Relaxed structures: Pm-3m RuAl(111) on I41/a CaMoO4(001)

5 cells of RuAl(111) on 3 of CaMoO4(001), with [1-21] along [110]; the film is strained by +4.9% and +1.0% in the plane and −1.4% along its normal. The learned potential PET-MAD placed the film on the substrate, for up to three pairs of terminations. DFT then relaxed up to 6 Å on each side of the interface, with the rest of the substrate held and the rest of the film rigid, and the same atoms of each slab alone.

The interface (35 Al, 21 Ca, 21 Mo, 84 O and 35 Ru atoms), relaxed in r2SCAN+rVV10:
196
Lattice="5.2092 5.2092 0 -10.4184 5.2092 0 0 0 44.8" pbc="T T F"
O -0.882 1.164 6.861
O -4.334 4.057 6.86
O 0.876 4.057 6.86
O -6.092 6.373 6.861
O -0.882 6.373 6.861
O -4.334 9.266 6.86
Mo -0.004 0.004 7.835
Mo -5.213 5.213 7.835
Mo -0.004 5.213 7.835
Ca -2.607 2.605 7.888
Ca 2.602 2.605 7.888
Ca -2.608 7.814 7.888
O -6.495 4.317 8.737
O -1.286 4.317 8.737
O 3.923 4.317 8.737
O -9.135 6.103 8.738
O -3.926 6.103 8.738
O 1.283 6.103 8.738
O -1.254 1.758 9.674
O -3.954 3.451 9.676
O 1.255 3.451 9.676
O -6.463 6.967 9.674
O -1.254 6.967 9.674
O -3.954 8.66 9.676
Mo -5.209 2.604 10.616
Mo 0 2.604 10.616
Ca -7.816 5.21 10.611
Ca -2.607 5.21 10.611
Ca 2.603 5.21 10.611
Mo -5.209 7.814 10.616
O 0.802 1.357 11.588
O -6.012 3.852 11.587
O -0.803 3.852 11.587
O -4.407 6.566 11.588
O 0.802 6.566 11.588
O -6.012 9.061 11.587
O -1.805 1.343 12.497
O -3.404 3.867 12.497
O 1.805 3.867 12.497
O -7.015 6.552 12.497
O -1.805 6.552 12.497
O -3.404 9.076 12.497
Ca 0 0 13.465
Mo -2.605 2.605 13.465
Mo 2.605 2.605 13.465
Ca -5.209 5.209 13.465
Ca 0 5.209 13.465
Mo -2.605 7.814 13.465
O 1.343 1.805 14.433
O -6.552 3.404 14.433
O -1.343 3.404 14.433
O -3.867 7.015 14.433
O 1.343 7.015 14.433
O -6.552 8.613 14.433
O -1.343 0.799 15.323
O -3.867 4.41 15.323
O 1.343 4.41 15.323
O -6.552 6.008 15.323
O -1.343 6.008 15.323
O -3.866 9.619 15.323
Ca -5.209 2.605 16.291
Ca 0 2.605 16.291
Mo -7.814 5.209 16.291
Mo -2.605 5.209 16.291
Mo 2.605 5.209 16.291
Ca -5.209 7.814 16.291
O -7.015 3.947 17.259
O -1.805 3.947 17.259
O 3.404 3.947 17.259
O -8.613 6.471 17.259
O -3.404 6.471 17.259
O 1.805 6.471 17.259
O -0.799 1.262 18.149
O -4.41 3.947 18.149
O 0.799 3.947 18.149
O -6.008 6.471 18.149
O -0.799 6.471 18.149
O -4.41 9.156 18.149
Mo 0 0 19.117
Ca -2.605 2.605 19.117
Ca 2.605 2.605 19.117
Mo -5.209 5.209 19.117
Mo 0 5.209 19.117
Ca -2.605 7.814 19.117
O -6.471 4.41 20.085
O -1.262 4.41 20.085
O 3.947 4.41 20.085
O -9.157 6.008 20.085
O -3.947 6.008 20.085
O 1.262 6.008 20.085
O -6.469 7.012 20.925
O -3.937 3.416 21.004
O 1.267 3.39 21.001
O -1.32 6.975 20.979
O -3.89 8.621 21.002
O -1.201 1.796 21.053
Ca -7.799 5.251 21.872
Mo -5.179 7.776 21.896
Mo -0.052 7.819 21.897
Mo 0.024 2.64 22.018
Ca -2.629 5.181 22.012
Ca 2.601 5.232 21.994
O -4.348 6.545 22.837
O -6.111 3.83 22.85
O -0.853 3.925 22.851
O 0.702 6.581 22.898
O -5.878 9.062 22.903
O 0.857 1.398 23.061
O 1.683 3.88 23.743
O -6.971 6.481 23.675
O -1.829 1.258 23.901
O -3.368 3.927 24.122
O -1.848 6.622 24.526
Mo 2.447 2.464 24.569
Ca -5.302 5.14 24.614
Ca 5.095 5.147 24.799
Ca 0.036 5.293 24.766
Mo -2.47 2.591 24.927
O -3.346 9.298 25.303
O -0.871 3.361 25.468
O -6.758 8.556 25.561
O -4.388 6.889 25.691
O 1.364 6.854 25.812
Mo -2.609 7.583 25.812
O 1.46 1.622 25.91
O -6.085 3.621 26.106
Ru -8.572 5.044 27.112
Ru -0.208 7.233 27.214
Ru -1.213 2.69 27.297
Ru 3.236 4.219 27.298
Ru -4.002 5.896 27.395
Al 2.062 6.445 27.641
Al 1.464 2.324 27.83
Al -6.174 4.359 27.837
Al -1.552 5.34 27.957
Al -4.916 8.427 28.052
Ru -0.48 0.593 28.471
Ru -3.517 3.781 28.524
Ru 0.729 4.632 28.667
Ru -6.696 6.719 28.691
Ru -2.569 7.749 28.654
Al -8.402 4.974 29.63
Al -0.068 7.125 29.638
Al -1.095 3.044 29.74
Al 3.06 3.902 29.726
Al -4.316 6.123 29.785
Ru 1.291 2.19 30.415
Ru -5.989 4.311 30.404
Ru 2.357 6.43 30.356
Ru -1.823 5.4 30.454
Ru -4.948 8.513 30.492
Al -0.478 0.524 31.238
Al -3.553 3.629 31.221
Al 0.639 4.669 31.254
Al -6.699 6.735 31.26
Al -2.494 7.81 31.277
Ru -8.435 5.013 32.13
Ru -0.064 7.093 32.119
Ru -1.125 2.933 32.158
Ru 3.035 3.968 32.157
Ru -4.245 6.053 32.18
Al 1.301 2.228 32.977
Al -5.992 4.312 32.977
Al -1.824 5.354 32.977
Al 2.343 6.396 32.977
Al -4.95 8.479 32.977
Ru -0.438 0.489 33.817
Ru -3.564 3.615 33.817
Ru 0.604 4.656 33.817
Ru -6.689 6.74 33.817
Ru -2.522 7.782 33.817
Al -1.132 2.921 34.677
Al 3.035 3.963 34.677
Al -8.425 5.005 34.677
Al -4.258 6.047 34.677
Al -0.09 7.089 34.677
Ru 1.296 2.223 35.481
Ru -5.997 4.307 35.481
Ru -1.83 5.349 35.481
Ru 2.337 6.391 35.481
Ru -4.955 8.474 35.481
Al -0.444 0.486 36.356
Al -3.57 3.611 36.356
Al 0.598 4.653 36.356
Al -6.695 6.737 36.356
Al -2.528 7.778 36.356
Ru -1.138 2.916 37.228
Ru 3.03 3.957 37.228
Ru -8.431 4.999 37.228
Ru -4.263 6.041 37.228
Ru -0.096 7.083 37.228
Al 1.277 2.206 37.906
Al -6.016 4.289 37.906
Al -1.848 5.331 37.906
Al 2.319 6.373 37.906
Al -4.974 8.457 37.906

The strained slab of Pm-3m RuAl(111) alone (35 Al and 35 Ru atoms), relaxed in r2SCAN+rVV10:
70
Lattice="5.2092 5.2092 0 -10.4184 5.2092 0 0 0 24" pbc="T T F"
Ru -5.191 2.613 6.747
Ru 3.766 4.076 6.742
Ru -9.208 4.861 6.688
Ru -4.407 5.261 6.702
Ru -1.183 2.872 6.873
Al -6.731 4.554 6.935
Al -4.713 7.748 6.941
Al 2.146 6.202 7.115
Al 1.555 2.324 7.193
Al -1.724 5.612 7.187
Ru -0.552 0.849 7.955
Ru -3.189 3.507 7.954
Ru 0.54 4.59 7.957
Ru -6.691 6.763 8.06
Ru -2.497 7.783 8.057
Al 2.963 4.027 8.997
Al -8.424 5.064 8.982
Al -4.196 6.054 8.987
Al -0.023 7.013 8.997
Al -1.024 3.018 9.25
Ru -5.979 4.288 9.603
Ru -4.97 8.487 9.613
Ru 2.382 6.434 9.741
Ru 1.323 2.24 9.771
Ru -1.811 5.373 9.767
Al -0.41 0.483 10.608
Al -3.57 3.642 10.606
Al 0.647 4.698 10.593
Al -6.643 6.731 10.597
Al -2.527 7.827 10.596
Ru -8.406 5.008 11.442
Ru -4.248 6.06 11.444
Ru 3.055 3.972 11.458
Ru -0.077 7.106 11.457
Ru -1.114 2.942 11.563
Al 1.309 2.235 12.297
Al -5.984 4.319 12.297
Al -1.816 5.36 12.297
Al 2.351 6.402 12.297
Al -4.942 8.486 12.297
Ru -0.43 0.495 13.138
Ru -3.555 3.621 13.138
Ru 0.612 4.663 13.138
Ru -6.681 6.747 13.138
Ru -2.514 7.788 13.138
Al -1.124 2.928 13.997
Al 3.043 3.97 13.997
Al -8.417 5.012 13.997
Al -4.25 6.053 13.997
Al -0.082 7.095 13.997
Ru 1.304 2.23 14.801
Ru -5.989 4.314 14.801
Ru -1.822 5.355 14.801
Ru 2.346 6.397 14.801
Ru -4.947 8.481 14.801
Al -0.436 0.492 15.676
Al -3.561 3.618 15.676
Al 0.606 4.659 15.676
Al -6.687 6.743 15.676
Al -2.52 7.785 15.676
Ru -1.13 2.922 16.548
Ru 3.038 3.964 16.548
Ru -8.422 5.006 16.548
Ru -4.255 6.048 16.548
Ru -0.088 7.089 16.548
Al 1.285 2.212 17.227
Al -6.008 4.296 17.227
Al -1.84 5.338 17.227
Al 2.327 6.379 17.227
Al -4.966 8.463 17.227

The interface (35 Al, 21 Ca, 21 Mo, 84 O and 35 Ru atoms), relaxed in r2SCAN+rVV10:
196
Lattice="5.2092 5.2092 0 -10.4184 5.2092 0 0 0 44.8" pbc="T T F"
O -0.882 1.164 6.894
O -4.334 4.057 6.892
O 0.876 4.057 6.892
O -6.092 6.373 6.894
O -0.882 6.373 6.894
O -4.334 9.266 6.892
Mo -0.004 0.004 7.867
Ca -2.607 2.605 7.92
Ca 2.602 2.605 7.92
Mo -5.213 5.213 7.867
Mo -0.004 5.213 7.867
Ca -2.608 7.814 7.92
O -6.495 4.317 8.77
O -1.286 4.317 8.77
O 3.923 4.317 8.77
O -9.135 6.103 8.771
O -3.926 6.103 8.771
O 1.283 6.103 8.771
O -1.254 1.758 9.706
O -3.954 3.451 9.709
O 1.255 3.451 9.709
O -6.463 6.967 9.706
O -1.254 6.967 9.706
O -3.954 8.66 9.709
Mo -5.209 2.604 10.649
Mo 0 2.604 10.649
Ca -7.816 5.21 10.644
Ca -2.607 5.21 10.644
Ca 2.603 5.21 10.644
Mo -5.209 7.814 10.649
O 0.802 1.357 11.62
O -6.012 3.852 11.62
O -0.803 3.852 11.62
O -4.407 6.566 11.62
O 0.802 6.566 11.62
O -6.012 9.061 11.62
O -1.805 1.343 12.529
O -3.404 3.867 12.529
O 1.805 3.867 12.529
O -7.015 6.552 12.529
O -1.805 6.552 12.529
O -3.404 9.076 12.529
Ca 0 0 13.497
Mo -2.605 2.605 13.497
Mo 2.605 2.605 13.497
Ca -5.209 5.209 13.497
Ca 0 5.209 13.497
Mo -2.605 7.814 13.497
O 1.343 1.805 14.465
O -6.552 3.404 14.465
O -1.343 3.404 14.465
O -3.867 7.015 14.465
O 1.343 7.015 14.465
O -6.552 8.613 14.465
O -1.343 0.799 15.356
O -3.867 4.41 15.356
O 1.343 4.41 15.356
O -6.552 6.008 15.356
O -1.343 6.008 15.356
O -3.866 9.619 15.356
Ca -5.209 2.605 16.324
Ca 0 2.605 16.324
Mo -7.814 5.209 16.324
Mo -2.605 5.209 16.324
Mo 2.605 5.209 16.324
Ca -5.209 7.814 16.324
O -7.015 3.947 17.292
O -1.805 3.947 17.292
O 3.404 3.947 17.292
O -8.613 6.471 17.292
O -3.404 6.471 17.292
O 1.805 6.471 17.292
O -0.799 1.262 18.182
O -4.41 3.947 18.182
O 0.799 3.947 18.182
O -6.008 6.471 18.182
O -0.799 6.471 18.182
O -4.41 9.156 18.182
Mo 0 0 19.15
Ca -2.605 2.605 19.15
Ca 2.605 2.605 19.15
Mo -5.209 5.209 19.15
Mo 0 5.209 19.15
Ca -2.605 7.814 19.15
O -6.471 4.41 20.118
O -1.262 4.41 20.118
O 3.947 4.41 20.118
O -9.157 6.008 20.118
O -3.947 6.008 20.118
O 1.262 6.008 20.118
O -1.254 1.777 20.939
O -3.934 3.433 21.018
O 1.237 3.398 21.048
O -6.499 6.994 21.014
O -3.881 8.639 20.997
O -1.258 7.009 21.123
Mo -5.19 7.829 21.897
Mo -0.034 2.555 21.963
Mo -5.195 2.666 22.009
Ca 2.581 5.134 21.975
Ca -7.804 5.219 22.036
Ca -2.613 5.241 22.006
O 0.862 1.341 22.898
O -0.844 3.834 22.928
O -6.004 3.939 22.929
O -4.403 6.611 22.916
O -5.967 9.075 22.854
O 0.886 6.686 23.04
O -1.682 1.237 23.588
O -3.408 4.007 23.893
O -7.147 6.406 24.189
O -3.4 9.099 24.204
O 1.768 3.866 24.253
O -1.705 6.676 24.411
Mo -2.641 2.483 24.471
Ca 0.035 0.082 24.703
Ca -5.14 5.327 24.709
Ca -0.113 5.097 24.853
Mo -7.802 7.765 25.139
Mo -2.562 7.998 25.303
O -6.226 8.696 25.52
O -1.313 3.048 25.619
O 1.54 6.723 25.657
O 1.024 1.853 26.005
O -6.365 3.908 25.987
O -3.814 6.708 26.033
Al -0.345 2.486 27.087
Al -7.355 4.756 27.306
Al -3.113 5.511 27.267
Al 0.93 6.736 27.34
Al -6.18 8.78 27.3
Ru -8.043 7.084 27.758
Ru -3.749 8.08 27.78
Ru -4.93 3.919 27.97
Ru -0.761 4.974 28.056
Ru 3.38 5.908 28.11
Al 1.622 4.202 28.835
Al -9.759 5.239 28.813
Al -5.638 6.355 28.829
Al -2.564 3.202 28.873
Al -1.478 7.376 28.865
Ru -0.097 2.46 29.552
Ru -7.377 4.586 29.684
Ru -3.23 5.633 29.682
Ru 0.945 6.655 29.725
Ru -6.328 8.717 29.677
Al -4.947 3.893 30.519
Al -8.089 7.015 30.468
Al -3.895 8.053 30.477
Al -0.786 4.905 30.552
Al 3.395 5.957 30.569
Ru -2.511 3.186 31.389
Ru 1.648 4.213 31.365
Ru -9.799 5.264 31.364
Ru -5.647 6.32 31.37
Ru -1.479 7.355 31.381
Al -0.079 2.475 32.157
Al -7.371 4.575 32.207
Al -3.211 5.615 32.202
Al 0.966 6.649 32.215
Al -6.331 8.739 32.2
Ru -4.946 3.869 33.062
Ru -0.778 4.911 33.062
Ru 3.389 5.953 33.062
Ru -8.071 6.995 33.062
Ru -3.904 8.036 33.062
Al -2.514 3.175 33.938
Al 1.653 4.216 33.938
Al -9.807 5.258 33.938
Al -5.64 6.3 33.938
Al -1.473 7.342 33.938
Ru -0.083 2.479 34.731
Ru -7.376 4.563 34.731
Ru -3.208 5.605 34.731
Ru 0.959 6.646 34.731
Ru -6.334 8.73 34.731
Al -4.951 3.864 35.525
Al -0.784 4.906 35.525
Al 3.383 5.948 35.525
Al -8.077 6.989 35.525
Al -3.909 8.031 35.525
Ru -2.524 3.165 36.569
Ru 1.644 4.207 36.569
Ru -9.817 5.249 36.569
Ru -5.649 6.291 36.569
Ru -1.482 7.333 36.569
Al -0.113 2.453 37.268
Al -7.406 4.536 37.268
Al -3.239 5.578 37.268
Al 0.929 6.62 37.268
Al -6.364 8.704 37.268
Ru -4.993 3.82 37.891
Ru -0.826 4.862 37.891
Ru 3.341 5.904 37.891
Ru -8.119 6.946 37.891
Ru -3.951 7.988 37.891

The strained slab of Pm-3m RuAl(111) alone (35 Al and 35 Ru atoms), relaxed in r2SCAN+rVV10:
70
Lattice="5.2092 5.2092 0 -10.4184 5.2092 0 0 0 24" pbc="T T F"
Al -0.045 2.521 6.709
Al -7.338 4.604 6.709
Al -3.169 5.645 6.709
Al 0.998 6.689 6.709
Al -6.295 8.771 6.709
Ru -4.925 3.895 7.361
Ru -0.757 4.937 7.361
Ru 3.41 5.978 7.361
Ru -8.05 7.02 7.361
Ru -3.883 8.061 7.361
Al -2.496 3.206 8.241
Al 1.671 4.247 8.242
Al -9.789 5.289 8.241
Al -5.622 6.331 8.242
Al -1.454 7.373 8.241
Ru -0.076 2.501 9.113
Ru -7.37 4.585 9.114
Ru -3.202 5.626 9.114
Ru 0.965 6.669 9.114
Ru -6.327 8.752 9.114
Al -4.942 3.888 9.91
Al -0.774 4.93 9.91
Al 3.393 5.972 9.911
Al -8.067 7.014 9.91
Al -3.9 8.055 9.91
Ru -2.512 3.195 10.77
Ru 1.655 4.237 10.77
Ru -9.805 5.278 10.77
Ru -5.638 6.32 10.77
Ru -1.47 7.362 10.77
Al -0.076 2.495 11.62
Al -7.369 4.579 11.62
Al -3.202 5.621 11.62
Al 0.966 6.663 11.62
Al -6.327 8.746 11.62
Ru -4.941 3.879 12.472
Ru -0.774 4.921 12.472
Ru 3.393 5.963 12.472
Ru -8.067 7.004 12.472
Ru -3.899 8.046 12.472
Al -2.51 3.184 13.348
Al 1.657 4.226 13.348
Al -9.803 5.268 13.348
Al -5.635 6.31 13.348
Al -1.468 7.352 13.348
Ru -0.078 2.489 14.141
Ru -7.371 4.573 14.141
Ru -3.204 5.614 14.141
Ru 0.963 6.656 14.141
Ru -6.329 8.74 14.141
Al -4.947 3.874 14.935
Al -0.779 4.916 14.935
Al 3.388 5.957 14.935
Al -8.072 6.999 14.935
Al -3.905 8.041 14.935
Ru -2.519 3.175 15.979
Ru 1.648 4.217 15.979
Ru -9.812 5.259 15.979
Ru -5.645 6.301 15.979
Ru -1.477 7.342 15.979
Al -0.109 2.463 16.678
Al -7.402 4.546 16.678
Al -3.234 5.588 16.678
Al 0.933 6.63 16.678
Al -6.36 8.713 16.678
Ru -4.989 3.83 17.301
Ru -0.821 4.872 17.301
Ru 3.346 5.914 17.301
Ru -8.114 6.955 17.301
Ru -3.947 7.997 17.301
